Relaxed point defects in In3GaN4 (Pmn21)

Each is one defect in a periodic cell, named by the atoms that it adds and removes. Nearby atoms may have rearranged, and its site needn't be the most stable one. Unless it was free, the lattice is the bulk crystal's, which may come from another functional.

One interstitial Ga atom (Ga9In24N32, charge +2, atomic moments summing to 0.8 μB), loosely relaxed in r2SCAN+rVV10:
65
Lattice="6.8861 5.9649 -5.571 6.8861 -5.9649 -5.571 -6.8861 5.9649 -5.571" pbc="T T T"
Ga 6.926 4.953 -13.971
N 5.289 4.026 -13.424
N 8.5 4.037 -13.294
N 3.443 6.958 -13.06
Ga 3.443 0.859 -11.258
In 1.527 4.101 -11.333
In 5.358 4.1 -11.333
In 0 0.956 -11.135
In 6.885 0.955 -11.135
Ga 10.329 1.042 -11.12
In 8.652 3.997 -11.136
In -0.004 6.922 -11.095
Ga 3.443 6.938 -11.126
In 1.738 9.905 -11.149
N 8.704 1.939 -10.501
N 1.908 2.001 -10.513
N 4.978 2.001 -10.513
N 3.443 4.961 -10.519
N 1.845 7.847 -10.49
N -0.053 4.949 -10.28
N 6.939 4.949 -10.28
N 0.055 10.922 -10.323
Ga 3.442 3.046 -9.799
In 3.444 -0.958 -8.355
Ga 6.846 -1.012 -8.4
In 10.329 -0.939 -8.392
In -1.718 7.909 -8.394
In -1.732 1.956 -8.342
In 8.618 1.956 -8.342
Ga -0.024 4.948 -8.334
Ga 6.911 4.949 -8.334
In 1.695 7.949 -8.336
In 1.635 1.945 -8.18
In 5.251 1.945 -8.18
In 3.444 5.094 -8.17
N 8.484 -1.939 -7.853
N 5.273 -1.928 -7.723
N -0.045 0.797 -7.69
N 6.932 0.797 -7.689
N -1.621 4.008 -7.727
N 8.509 4.009 -7.727
N 1.579 4.054 -7.692
N 5.309 4.054 -7.692
N -0.017 6.802 -7.714
N -3.443 6.97 -7.575
N 3.443 1.003 -7.518
N 3.443 7.066 -7.491
In 5.121 -1.968 -5.565
Ga 3.443 1.011 -5.571
In -1.737 3.94 -5.578
In 0.004 0.957 -5.525
In 1.707 4.026 -5.526
In 5.18 4.026 -5.526
N 1.833 1.951 -4.977
N 5.053 1.951 -4.976
N 3.443 5.154 -4.969
N 5.067 -4.026 -4.93
N 3.443 -0.82 -4.933
N -1.845 1.882 -4.919
N -3.443 5.077 -4.944
N -0.055 4.957 -4.752
In 3.444 -0.987 -2.794
In 1.719 1.945 -2.823
In -1.694 1.984 -2.765
N 0.018 0.837 -2.144

One interstitial In atom (Ga8In25N32, charge +3), loosely relaxed in r2SCAN+rVV10:
65
Lattice="6.8861 5.9649 -5.571 6.8861 -5.9649 -5.571 -6.8861 5.9649 -5.571" pbc="T T T"
Ga 6.912 4.947 -13.962
In 3.45 5.047 -13.912
N 5.292 4.034 -13.353
N 8.507 4.005 -13.349
N 3.399 7 -13.031
In 5.214 4.029 -11.187
In 8.616 4.006 -11.17
In 6.905 0.914 -11.117
Ga 10.252 1.012 -11.111
In 1.735 3.97 -11.146
Ga 3.472 6.871 -11.106
Ga 3.676 1.153 -11.033
In 1.761 9.557 -10.917
N 1.81 1.846 -10.572
N 8.67 1.964 -10.499
N 3.475 5.04 -10.51
N 5.188 2.015 -10.443
N 1.824 7.618 -10.367
N 0.105 10.946 -10.392
N -0.017 4.838 -10.295
N 6.915 4.973 -10.327
Ga 6.892 -0.989 -8.359
In 3.433 -0.931 -8.357
In 1.715 1.977 -8.359
Ga 0.013 4.922 -8.355
Ga 6.816 4.922 -8.424
In 3.458 5.009 -8.355
In -1.702 7.937 -8.372
In 5.202 1.989 -8.279
In 8.589 1.971 -8.342
In -1.773 2.001 -8.216
In 1.704 7.854 -8.218
N 5.27 -1.927 -7.776
N -0.016 0.834 -7.79
N 1.633 4.031 -7.759
N 8.504 -1.885 -7.721
N 6.895 0.841 -7.69
N -1.582 4.04 -7.671
N 5.276 4.042 -7.711
N -0.049 6.759 -7.698
N 3.443 1.04 -7.554
N 8.537 4.093 -7.647
N -3.492 6.989 -7.496
N 3.484 6.971 -7.472
In -5.183 5.961 -6.464
In 5.121 -1.919 -5.63
In 0.009 0.967 -5.609
Ga 3.438 1.051 -5.611
In 1.745 4.038 -5.606
In 5.176 4.01 -5.56
In 6.843 0.843 -5.538
In -1.724 3.994 -5.53
In 6.534 -4.833 -5.304
N 3.426 -0.789 -4.997
N 5.059 1.939 -4.954
N 1.825 1.969 -5.02
N -3.507 5.151 -4.998
N -1.835 1.91 -4.936
N 3.466 5.143 -4.923
N 4.818 -3.885 -4.802
N 0.006 4.919 -4.722
In 3.588 -0.991 -2.903
In 1.708 2.123 -2.917
In -1.719 1.969 -2.779
N 0.051 0.837 -2.067

N in place of one Ga atom (Ga7In24N33, charge +2), loosely relaxed in r2SCAN+rVV10:
64
Lattice="6.8861 5.9649 -5.571 6.8861 -5.9649 -5.571 -6.8861 5.9649 -5.571" pbc="T T T"
Ga 6.884 4.914 -13.958
In 3.452 5.021 -13.918
N 5.286 3.958 -13.329
N 8.482 3.958 -13.33
N 3.492 7.049 -13.123
In 6.883 0.875 -11.158
In 5.164 3.973 -11.156
In 8.603 3.974 -11.156
Ga 3.46 6.999 -11.17
Ga 3.437 1.014 -11.142
Ga 10.33 1.014 -11.143
In 1.728 4.005 -11.052
In -0.004 6.905 -11.065
In 1.734 9.948 -11.149
N 5.082 1.902 -10.552
N 8.684 1.903 -10.553
N 1.82 1.936 -10.515
N 3.458 5.147 -10.533
N 1.832 7.879 -10.527
N 6.883 4.919 -10.322
N -0.003 10.891 -10.334
N -0.003 4.935 -9.909
In -1.638 1.987 -8.375
In 1.634 1.988 -8.375
In 5.177 1.956 -8.363
In 8.589 1.957 -8.364
N -0.003 4.951 -8.365
Ga 6.884 4.956 -8.381
In 3.429 5.067 -8.384
In -1.728 7.858 -8.382
In 1.722 7.858 -8.382
Ga 6.884 -1.002 -8.309
In 3.43 -0.944 -8.347
N -1.268 4.221 -7.864
N 1.263 4.221 -7.864
N -0.003 6.38 -7.864
N 5.236 4.029 -7.753
N 8.532 4.029 -7.753
N -0.002 0.791 -7.711
N 6.883 0.828 -7.654
N 5.276 -1.896 -7.648
N 8.492 -1.896 -7.647
N 3.388 1.084 -7.551
N -3.46 7.004 -7.518
N 3.455 7.003 -7.519
In 6.884 -5.033 -5.602
Ga 3.418 1.035 -5.598
In -1.681 4.036 -5.596
In 1.677 4.036 -5.596
In 5.146 3.983 -5.578
In 5.152 -1.958 -5.482
In -0.003 0.934 -5.548
N 3.423 -0.818 -4.961
N 5.047 1.914 -4.956
N -1.826 1.981 -4.978
N 1.819 1.982 -4.977
N -3.426 5.119 -4.965
N 3.42 5.12 -4.965
N 5.061 -4.028 -4.945
N -0.003 4.927 -4.673
In 3.452 -0.897 -2.812
In -1.71 2.016 -2.786
In 1.705 2.016 -2.785
N -0.002 0.846 -2.192

N in place of one Ga atom (Ga7In24N33, charge -2), loosely relaxed in r2SCAN+rVV10:
64
Lattice="6.8861 5.9649 -5.571 6.8861 -5.9649 -5.571 -6.8861 5.9649 -5.571" pbc="T T T"
Ga 6.82 4.964 -13.953
N 5.246 3.993 -13.306
N 8.422 4.011 -13.311
N 3.416 6.979 -13.108
Ga 3.404 0.973 -11.166
Ga 10.302 1 -11.155
Ga 3.42 6.981 -11.183
In 1.688 9.946 -11.164
In 1.722 3.972 -11.11
In 5.13 3.971 -11.143
In 8.588 3.994 -11.143
In 6.838 0.938 -10.956
N -0.044 4.901 -10.71
N 1.802 1.883 -10.547
N 4.975 1.927 -10.482
N 8.695 1.938 -10.518
N 3.451 5.15 -10.528
N 1.797 7.887 -10.523
N 6.851 4.938 -10.337
N -0.04 10.874 -10.32
In 1.679 1.923 -8.369
In -1.813 2.216 -8.37
Ga 6.893 4.94 -8.382
In 3.47 5.019 -8.37
In -1.806 7.91 -8.369
In 1.673 7.914 -8.371
In 3.397 -1.011 -8.347
Ga 6.904 -1.05 -8.264
In 10.319 -0.94 -8.348
In 5.069 1.98 -8.307
In 8.584 1.978 -8.343
In -3.32 4.793 -8.323
N -0.003 5.471 -7.974
N 5.233 -1.988 -7.819
N -0.124 0.872 -7.787
N 6.842 0.858 -7.798
N 8.545 -2.004 -7.742
N 5.323 4.037 -7.747
N 8.458 4.028 -7.739
N 2.115 3.743 -7.565
N -0.055 6.843 -7.58
N 3.409 0.914 -7.513
N -3.454 6.855 -7.545
N 3.405 7.005 -7.54
N -0.753 4.636 -7.443
In 6.838 -5.032 -5.565
In 5.104 -2.002 -5.625
In -0.037 0.948 -5.624
In 6.845 0.924 -5.603
Ga 3.39 0.967 -5.579
In 1.742 3.955 -5.556
In 5.102 3.989 -5.604
In -1.722 4.081 -5.493
N 5.023 -4.058 -4.985
N 5.008 1.925 -4.951
N -1.852 1.977 -5.013
N 3.409 -0.858 -4.933
N 1.783 1.869 -4.92
N -3.501 5.115 -4.927
N 3.437 5.148 -4.916
N 0.052 4.91 -4.641
In -1.732 1.937 -2.823
In 1.712 1.896 -2.777
N -0.033 0.81 -2.166

N in place of one Ga atom (Ga7In24N33, charge -4), loosely relaxed in r2SCAN+rVV10:
64
Lattice="6.8861 5.9649 -5.571 6.8861 -5.9649 -5.571 -6.8861 5.9649 -5.571" pbc="T T T"
Ga 6.812 4.943 -13.958
N 5.225 3.989 -13.318
N 8.448 4.058 -13.307
N 3.389 6.931 -13.085
Ga 3.397 0.959 -11.162
In 5.122 3.964 -11.155
Ga 3.403 6.948 -11.162
In 1.705 9.958 -11.175
Ga 10.297 1 -11.133
In 1.688 3.952 -11.141
In 8.616 3.998 -11.138
In 6.838 0.983 -10.928
N -0.02 4.923 -10.56
N 1.784 1.869 -10.54
N 4.953 1.931 -10.478
N 8.713 1.945 -10.484
N 3.42 5.108 -10.535
N 1.79 7.891 -10.533
N 6.857 4.905 -10.341
N -0.058 10.837 -10.327
In 3.454 -1.044 -8.389
In 10.293 -0.964 -8.361
In 1.668 1.859 -8.374
Ga 6.915 4.931 -8.386
In 3.431 5.03 -8.386
In -1.822 7.882 -8.393
In 1.726 7.985 -8.382
Ga 6.866 -1.051 -8.336
In 5.034 1.999 -8.296
In 8.586 1.985 -8.316
In -1.83 2.204 -8.315
In -3.208 4.847 -8.322
N 5.261 -2.009 -7.758
N 8.495 -1.998 -7.767
N -0.133 0.835 -7.768
N 6.821 0.853 -7.811
N 5.33 4.06 -7.766
N 8.503 4.048 -7.749
N -0.778 4.87 -7.741
N 0.21 5.644 -7.627
N -0.021 7.037 -7.593
N 3.419 0.858 -7.53
N 2.323 3.578 -7.497
N -3.501 6.904 -7.532
N 3.396 6.994 -7.518
In -1.736 3.945 -5.734
In 6.827 -5.058 -5.553
In 5.142 -1.992 -5.567
In -0.061 0.931 -5.601
In 6.832 0.918 -5.609
Ga 3.366 0.98 -5.604
In 1.658 3.991 -5.605
In 5.057 3.989 -5.63
N 5.023 -4.068 -4.961
N 4.983 1.931 -4.983
N -3.456 5.09 -4.955
N 3.425 -0.845 -4.93
N -1.881 1.884 -4.924
N 1.759 1.88 -4.937
N 3.395 5.142 -4.921
N -0.046 4.913 -4.709
In -1.725 1.918 -2.783
In 1.684 1.9 -2.797
N -0.024 0.79 -2.148

N in place of one Ga atom (Ga7In24N33, charge +1, atomic moments summing to 0.7 μB), loosely relaxed in r2SCAN+rVV10:
64
Lattice="6.8861 5.9649 -5.571 6.8861 -5.9649 -5.571 -6.8861 5.9649 -5.571" pbc="T T T"
Ga 6.884 4.92 -13.955
In 3.45 5.019 -13.916
N 5.286 3.965 -13.326
N 8.483 3.965 -13.326
N 3.488 7.042 -13.12
In 6.883 0.877 -11.166
In 5.161 3.975 -11.154
In 8.606 3.975 -11.154
Ga 3.461 6.998 -11.17
In 1.735 9.951 -11.151
Ga 3.437 1.014 -11.147
Ga 10.33 1.014 -11.146
In 1.73 4.007 -11.052
In -0.003 6.911 -11.068
N 1.82 1.935 -10.518
N 5.08 1.903 -10.549
N 8.687 1.902 -10.549
N 3.458 5.149 -10.527
N 1.835 7.881 -10.526
N 6.883 4.924 -10.324
N -0.003 10.892 -10.329
N -0.003 4.943 -9.914
In -1.65 2.001 -8.371
In 1.645 2.001 -8.372
In 5.177 1.958 -8.36
In 8.59 1.958 -8.361
In -3.423 5.043 -8.371
N -0.002 4.959 -8.373
In 3.418 5.044 -8.372
Ga 6.883 4.954 -8.382
In -1.717 7.86 -8.378
In 1.713 7.861 -8.378
Ga 6.884 -1.007 -8.315
In 3.432 -0.945 -8.345
N -1.267 4.225 -7.87
N 1.263 4.225 -7.87
N -0.002 6.386 -7.867
N 8.519 4.028 -7.75
N -0.002 0.8 -7.718
N 6.883 0.822 -7.656
N 5.248 4.028 -7.75
N 5.279 -1.901 -7.647
N 8.489 -1.902 -7.647
N 3.393 1.077 -7.549
N -3.455 6.998 -7.522
N 3.451 6.998 -7.522
In 6.883 -5.033 -5.6
In -0.003 0.938 -5.555
Ga 3.418 1.034 -5.598
In -1.689 4.033 -5.611
In 1.683 4.033 -5.61
In 5.145 3.986 -5.58
In 5.151 -1.957 -5.481
N 3.422 -0.815 -4.955
N 5.045 1.916 -4.955
N -1.826 1.978 -4.974
N 1.818 1.978 -4.974
N -3.428 5.124 -4.959
N 3.421 5.124 -4.959
N 5.061 -4.03 -4.946
N -0.003 4.923 -4.681
In -1.713 2.01 -2.785
In 1.708 2.009 -2.785
N -0.002 0.843 -2.19

N in place of one Ga atom (Ga7In24N33, charge -1, atomic moments summing to 0.7 μB), loosely relaxed in r2SCAN+rVV10:
64
Lattice="6.8861 5.9649 -5.571 6.8861 -5.9649 -5.571 -6.8861 5.9649 -5.571" pbc="T T T"
Ga 6.865 4.932 -13.948
In 3.466 5.085 -13.898
N 8.43 3.9 -13.334
N 5.267 4.013 -13.303
N 3.52 7.117 -13.113
In 8.598 3.968 -11.171
Ga 3.449 6.996 -11.165
Ga 3.408 1.016 -11.144
Ga 10.323 1.012 -11.136
In 1.705 4.02 -11.081
In 5.155 3.979 -11.137
In 1.713 9.938 -11.129
In 6.838 0.899 -11.03
N 1.811 1.925 -10.521
N 5.019 1.927 -10.496
N 8.683 1.915 -10.546
N -0.036 4.947 -10.525
N 3.473 5.156 -10.54
N 1.81 7.873 -10.52
N 6.889 4.925 -10.317
N -0.011 10.896 -10.316
In 3.393 -1.032 -8.352
In 1.76 1.943 -8.353
In 8.618 1.999 -8.367
In -1.609 2.128 -8.365
In 3.507 4.99 -8.365
Ga 6.92 4.957 -8.367
In 1.605 7.741 -8.365
In -1.792 7.924 -8.377
Ga 6.91 -1.017 -8.321
In 5.132 1.967 -8.321
N -0.314 5.126 -7.988
N 5.261 -1.963 -7.803
N 6.898 0.866 -7.799
N 8.544 -1.892 -7.721
N 0.002 0.828 -7.737
N 5.357 4.022 -7.732
N 8.532 4.048 -7.727
N -1.457 4.383 -7.659
N 1.973 3.852 -7.64
N -0.255 6.468 -7.646
N 3.457 0.91 -7.52
N -3.516 7.038 -7.512
N 3.411 6.983 -7.519
In 6.872 -5.012 -5.559
In 5.154 -1.949 -5.619
In 0.007 0.942 -5.571
In 6.854 0.924 -5.615
Ga 3.414 0.989 -5.585
In 1.779 3.977 -5.589
In 5.137 4.004 -5.584
In -1.718 4.036 -5.477
N 3.41 -0.857 -4.951
N 5.023 1.939 -4.966
N -1.825 1.952 -4.975
N 5.041 -4.003 -4.943
N 1.819 1.905 -4.917
N -3.473 5.13 -4.937
N 3.465 5.162 -4.9
N 0.049 4.89 -4.693
In 3.429 -0.881 -2.793
In -1.746 1.948 -2.797
In 1.664 2.026 -2.769
N -0.026 0.836 -2.156

N in place of one Ga atom (Ga7In24N33, charge -3, atomic moments summing to 0.7 μB), loosely relaxed in r2SCAN+rVV10:
64
Lattice="6.8861 5.9649 -5.571 6.8861 -5.9649 -5.571 -6.8861 5.9649 -5.571" pbc="T T T"
Ga 6.818 4.942 -13.959
N 5.226 3.995 -13.32
N 8.458 4.054 -13.315
N 3.381 6.929 -13.087
Ga 3.401 0.96 -11.167
In 5.127 3.962 -11.158
Ga 3.402 6.944 -11.164
In 1.706 9.955 -11.179
Ga 10.301 0.999 -11.132
In 1.693 3.952 -11.135
In 8.62 3.997 -11.144
In 6.845 0.974 -10.919
N 1.788 1.865 -10.541
N 4.964 1.925 -10.482
N 8.712 1.944 -10.489
N -0.008 4.923 -10.527
N 3.427 5.106 -10.535
N 1.793 7.89 -10.533
N 6.863 4.901 -10.342
N -0.051 10.842 -10.328
In 3.461 -1.041 -8.397
In 10.292 -0.965 -8.361
In 1.67 1.862 -8.375
Ga 6.914 4.929 -8.386
In 3.44 5.025 -8.385
In -1.836 7.901 -8.404
In 1.728 7.978 -8.381
Ga 6.866 -1.056 -8.334
In 5.038 1.996 -8.297
In 8.585 1.984 -8.318
In -1.831 2.178 -8.301
In -3.235 4.872 -8.327
N 5.261 -2.01 -7.752
N 8.493 -1.998 -7.763
N -0.125 0.832 -7.769
N 6.823 0.848 -7.812
N 8.507 4.046 -7.753
N 5.332 4.052 -7.766
N -0.848 4.908 -7.727
N 0.148 5.666 -7.588
N -0.039 7.063 -7.598
N 3.419 0.861 -7.535
N 2.287 3.6 -7.515
N -3.504 6.916 -7.536
N 3.399 6.991 -7.518
In -1.727 3.929 -5.728
In 6.827 -5.055 -5.552
In 5.157 -1.988 -5.563
In -0.051 0.922 -5.604
In 6.839 0.909 -5.608
Ga 3.375 0.974 -5.608
In 1.671 3.984 -5.601
In 5.066 3.99 -5.63
N 4.99 1.928 -4.993
N -3.441 5.08 -4.974
N 5.024 -4.061 -4.946
N 3.431 -0.853 -4.93
N -1.873 1.881 -4.932
N 1.765 1.873 -4.938
N 3.402 5.141 -4.922
N -0.046 4.898 -4.71
In -1.725 1.921 -2.784
In 1.676 1.904 -2.797
N -0.029 0.789 -2.148

N in place of one Ga atom (Ga7In24N33, charge +3, atomic moments summing to 0.7 μB), loosely relaxed in r2SCAN+rVV10:
64
Lattice="6.8861 5.9649 -5.571 6.8861 -5.9649 -5.571 -6.8861 5.9649 -5.571" pbc="T T T"
Ga 6.878 4.93 -13.943
In 3.445 5.063 -13.869
N 8.468 3.948 -13.334
N 5.278 4.018 -13.286
N 3.483 7.094 -13.113
In 8.577 3.965 -11.17
Ga 3.456 7.016 -11.169
In 6.85 0.868 -11.123
Ga 3.428 1.014 -11.136
Ga 10.319 1.003 -11.136
In 5.164 3.982 -11.124
In -0.014 6.968 -11.126
In 1.724 9.947 -11.134
In 1.758 3.994 -11.016
N 8.662 1.892 -10.579
N 1.796 1.929 -10.514
N 5.06 1.907 -10.537
N 3.449 5.171 -10.512
N 1.821 7.875 -10.526
N 6.882 4.929 -10.307
N 0.007 10.895 -10.308
N -0.193 5.045 -9.864
N -0.508 5.227 -8.541
In 3.439 -1.003 -8.359
In 1.722 1.857 -8.362
In -1.647 1.977 -8.397
In 8.582 1.957 -8.388
Ga 6.901 4.947 -8.368
In 3.566 5.046 -8.354
In 1.716 7.853 -8.396
In -1.821 7.984 -8.385
Ga 6.89 -1.017 -8.319
In 5.175 1.938 -8.35
N -1.35 4.329 -7.916
N -0.133 6.385 -7.901
N 5.289 -1.93 -7.682
N -0.006 0.812 -7.7
N 6.892 0.815 -7.687
N 5.325 3.992 -7.72
N 8.511 4.006 -7.73
N 8.489 -1.887 -7.608
N 1.928 3.859 -7.648
N 3.457 0.972 -7.518
N -3.464 7.005 -7.508
N 3.438 7 -7.516
In 6.864 -5.043 -5.591
Ga 3.424 1.005 -5.575
In -1.692 4.047 -5.576
In 5.16 4.004 -5.559
In 5.094 -1.987 -5.548
In 0.011 0.945 -5.535
In 1.772 3.984 -5.508
N -1.823 1.99 -4.994
N -3.435 5.121 -4.968
N 5.05 -4.024 -4.95
N 3.407 -0.847 -4.945
N 1.84 1.927 -4.9
N 5.04 1.921 -4.942
N 3.464 5.142 -4.891
N 0.031 4.896 -4.7
In 3.323 -0.874 -2.818
In -1.714 1.993 -2.802
In 1.675 2.022 -2.737
N -0.019 0.831 -2.175

N in place of one In atom (Ga8In23N33, charge +2), loosely relaxed in r2SCAN+rVV10:
64
Lattice="6.8861 5.9649 -5.571 6.8861 -5.9649 -5.571 -6.8861 5.9649 -5.571" pbc="T T T"
N 7.065 5.462 -16.177
In 3.43 5.047 -13.912
Ga 6.929 5.087 -13.925
N 5.331 4.088 -13.415
N 8.489 4.08 -13.367
N 3.439 7.016 -13.063
N 0.59 0.593 -11.341
Ga 3.502 0.902 -11.239
In 6.804 0.943 -11.151
In 1.603 3.953 -11.197
In 5.164 4.026 -11.188
In 1.84 9.91 -11.184
Ga 10.247 1.05 -11.132
In 8.603 4.045 -11.146
Ga 3.417 6.953 -11.119
N 1.463 1.51 -10.771
N 8.598 1.973 -10.556
N 3.368 5.045 -10.579
N 4.942 1.974 -10.532
N 1.785 7.901 -10.507
N -0.034 4.938 -10.306
N 6.871 4.978 -10.237
In -1.758 1.973 -8.488
Ga 6.881 -1.01 -8.396
In 1.621 1.911 -8.43
In 8.595 1.941 -8.389
In 5.144 1.996 -8.354
Ga -0.024 4.941 -8.358
In 3.41 5.002 -8.413
In -1.69 7.973 -8.429
In 3.479 -0.935 -8.343
Ga 6.916 4.851 -8.297
In 1.683 7.946 -8.34
N 8.488 -1.941 -7.752
N 6.856 0.837 -7.763
N 1.602 3.974 -7.809
N 5.299 -1.929 -7.722
N -0.065 0.892 -7.692
N -1.616 4.003 -7.711
N 8.551 4.011 -7.743
N 5.26 4.067 -7.744
N -0.029 6.795 -7.742
N 3.388 1.069 -7.571
N -3.403 6.996 -7.574
N 3.385 6.945 -7.52
In 6.851 0.949 -5.601
Ga 3.422 1.092 -5.603
In 1.728 3.989 -5.606
In 5.167 4.19 -5.61
In 5.116 -1.983 -5.549
In -0.035 0.974 -5.545
In -1.697 3.895 -5.547
N 4.919 -3.99 -5.015
N 3.431 -0.752 -4.983
N 5.07 2.072 -5.023
N 1.788 1.944 -4.9
N -3.401 5.095 -4.94
N 3.406 5.158 -4.927
N -1.85 1.859 -4.772
N -0.002 4.929 -4.768
In 3.488 -0.958 -2.831
In 1.743 1.977 -2.746
In -1.741 1.956 -2.549
N 0.256 0.691 -1.522

N in place of one In atom (Ga8In23N33, charge -2), loosely relaxed in r2SCAN+rVV10:
64
Lattice="6.8861 5.9649 -5.571 6.8861 -5.9649 -5.571 -6.8861 5.9649 -5.571" pbc="T T T"
N 6.914 5.875 -15.597
Ga 6.89 5.066 -13.575
N 5.291 4.034 -13.343
N 8.486 4.032 -13.336
N 3.441 6.971 -13.107
In 6.879 0.865 -11.197
Ga 3.446 6.971 -11.169
In 1.499 9.905 -11.222
Ga 3.417 0.979 -11.143
Ga 10.346 0.984 -11.143
In 5.102 3.904 -11.14
In 8.675 3.904 -11.135
In 1.727 3.958 -11.144
N 0.058 0.863 -10.682
N 5.094 1.832 -10.57
N 8.661 1.83 -10.571
N 3.451 5.135 -10.55
N 1.822 7.838 -10.548
N 2.085 2.064 -10.384
N 6.886 4.785 -10.445
N 0.002 4.905 -10.324
Ga 6.885 4.886 -8.484
In 3.425 -0.95 -8.4
Ga 6.886 -1.037 -8.389
In 10.349 -0.947 -8.398
In 5.159 1.924 -8.412
In 8.617 1.926 -8.414
Ga 0 4.944 -8.38
In 3.439 5.018 -8.388
In -1.713 7.926 -8.405
In 1.71 7.926 -8.403
In -1.703 1.986 -8.337
In 1.706 1.989 -8.318
N 8.514 -1.926 -7.751
N 6.888 0.809 -7.761
N 5.254 3.996 -7.841
N 8.517 3.997 -7.839
N -0.002 6.796 -7.783
N 5.26 -1.923 -7.749
N -1.609 4.063 -7.721
N 1.613 4.067 -7.72
N -0.002 0.928 -7.504
N 3.448 1.003 -7.536
N -3.423 6.988 -7.524
N 3.419 6.988 -7.525
In 5.384 3.946 -5.652
In 5.159 -1.996 -5.574
In 6.885 0.903 -5.598
Ga 3.438 1.008 -5.596
In -1.798 3.977 -5.574
In 1.796 3.983 -5.57
In -0.005 0.954 -5.266
N 3.432 -0.821 -4.973
N 5.062 1.877 -4.979
N -3.587 5.068 -4.996
N 3.586 5.072 -4.994
N -1.909 1.962 -4.93
N 1.901 1.964 -4.939
N 4.755 -3.871 -4.811
N -0.003 4.863 -4.764
In 3.45 -0.95 -2.814
N -0.001 0.805 -2.751
In -1.724 1.962 -2.726
In 1.724 1.961 -2.735

N in place of one In atom (Ga8In23N33, charge -4), relaxed in r2SCAN+rVV10:
64
Lattice="6.8861 5.9649 -5.571 6.8861 -5.9649 -5.571 -6.8861 5.9649 -5.571" pbc="T T T"
In 3.452 5.044 -13.875
Ga 6.914 4.931 -13.826
N 5.243 4.052 -13.218
N 8.601 4.058 -13.233
N 3.475 7.021 -13.077
In 6.888 0.946 -11.171
Ga 3.499 1.144 -11.231
Ga 10.335 1.073 -11.104
In 5.151 3.979 -11.103
In 8.714 3.951 -11.115
In 0.065 6.926 -11.124
Ga 3.479 6.968 -11.142
In 1.735 9.992 -11.117
N 0.683 0.749 -10.985
In 1.842 3.719 -11.012
N 5.105 1.922 -10.476
N 8.661 1.894 -10.496
N 3.478 5.147 -10.463
N 1.909 7.875 -10.544
N 6.939 4.798 -10.373
N 0.112 4.931 -10.315
N 0.021 10.135 -9.968
In -1.647 8.041 -8.477
In 3.454 -0.862 -8.356
In 1.64 2.047 -8.445
In -3.388 5.048 -8.379
Ga 0.046 4.999 -8.367
Ga 6.929 4.967 -8.44
In 1.73 8.017 -8.404
Ga 6.91 -0.973 -8.332
In -1.631 1.97 -8.338
In 5.193 2.015 -8.314
In 8.647 2.001 -8.341
In 3.466 5.083 -8.312
N 0.019 6.864 -7.767
N 5.284 -1.858 -7.72
N 8.502 -1.892 -7.672
N 6.917 0.88 -7.716
N -1.558 4.079 -7.716
N 1.639 4.135 -7.661
N 5.322 4.091 -7.723
N 8.536 4.08 -7.718
N 0.029 0.807 -7.595
N 3.418 1.115 -7.57
N -3.359 7.035 -7.585
N 3.45 7.063 -7.49
N 6.535 -5.339 -5.845
Ga 3.434 1.058 -5.621
In -1.744 4.046 -5.572
In 5.203 4.044 -5.556
In 5.215 -1.923 -5.543
In 1.76 4.053 -5.535
In 0.022 0.955 -5.329
N 3.463 -0.765 -4.961
N 5.057 1.9 -5.048
N -1.886 2.017 -4.951
N 1.907 2.022 -4.969
N -3.465 5.261 -4.963
N 3.49 5.178 -4.908
N 4.766 -3.795 -4.787
N -0.007 4.955 -4.71
N 0.029 0.898 -2.895
In 1.773 2.033 -2.774
In -1.709 2.036 -2.75

N in place of one In atom (Ga8In23N33, charge +3, atomic moments summing to 0.7 μB), loosely relaxed in r2SCAN+rVV10:
64
Lattice="6.8861 5.9649 -5.571 6.8861 -5.9649 -5.571 -6.8861 5.9649 -5.571" pbc="T T T"
N 7.044 5.47 -16.169
Ga 6.928 5.075 -13.938
N 5.332 4.086 -13.419
N 8.491 4.076 -13.37
N 3.417 7.001 -13.07
N 0.557 0.613 -11.326
Ga 3.511 0.905 -11.238
Ga 10.193 0.984 -11.173
In 1.63 3.958 -11.203
In 5.17 4.029 -11.192
In 8.592 4.05 -11.158
In 1.836 9.919 -11.18
In 6.812 0.94 -11.149
Ga 3.406 6.947 -11.129
N 1.445 1.522 -10.763
N 8.63 1.978 -10.552
N 3.379 5.051 -10.574
N 4.957 1.975 -10.536
N 1.79 7.906 -10.508
N -0.013 4.93 -10.306
N 6.872 4.976 -10.233
Ga 6.895 -1.011 -8.4
In 1.641 1.911 -8.429
In 8.581 1.949 -8.379
In 5.15 1.991 -8.359
Ga -0.012 4.941 -8.357
In 3.418 4.989 -8.412
In -1.686 7.966 -8.418
In 3.473 -0.931 -8.343
In 10.318 -0.933 -8.35
In -1.746 1.971 -8.343
Ga 6.91 4.856 -8.29
In 1.684 7.946 -8.346
N 8.492 -1.944 -7.755
N 6.856 0.829 -7.762
N 1.607 3.972 -7.806
N 5.304 -1.945 -7.738
N -0.043 0.881 -7.694
N -1.619 4.022 -7.719
N 8.546 4.018 -7.736
N 5.262 4.058 -7.743
N -0.015 6.792 -7.737
N 3.399 1.064 -7.565
N -3.406 6.997 -7.568
N 3.415 6.952 -7.535
In 5.146 -1.911 -5.589
In 6.865 0.949 -5.601
Ga 3.434 1.082 -5.6
In -1.698 3.927 -5.555
In 1.73 3.967 -5.608
In 5.173 4.144 -5.614
In -0.011 0.964 -5.545
N 3.436 -0.777 -4.987
N 5.078 2.047 -5.011
N 4.743 -3.894 -4.881
N 1.803 1.928 -4.893
N -3.406 5.103 -4.935
N 3.421 5.137 -4.94
N -1.847 1.87 -4.842
N 0.01 4.928 -4.77
In 3.475 -0.948 -2.829
In -1.759 1.973 -2.672
In 1.74 1.973 -2.739
N 0.226 0.707 -1.512
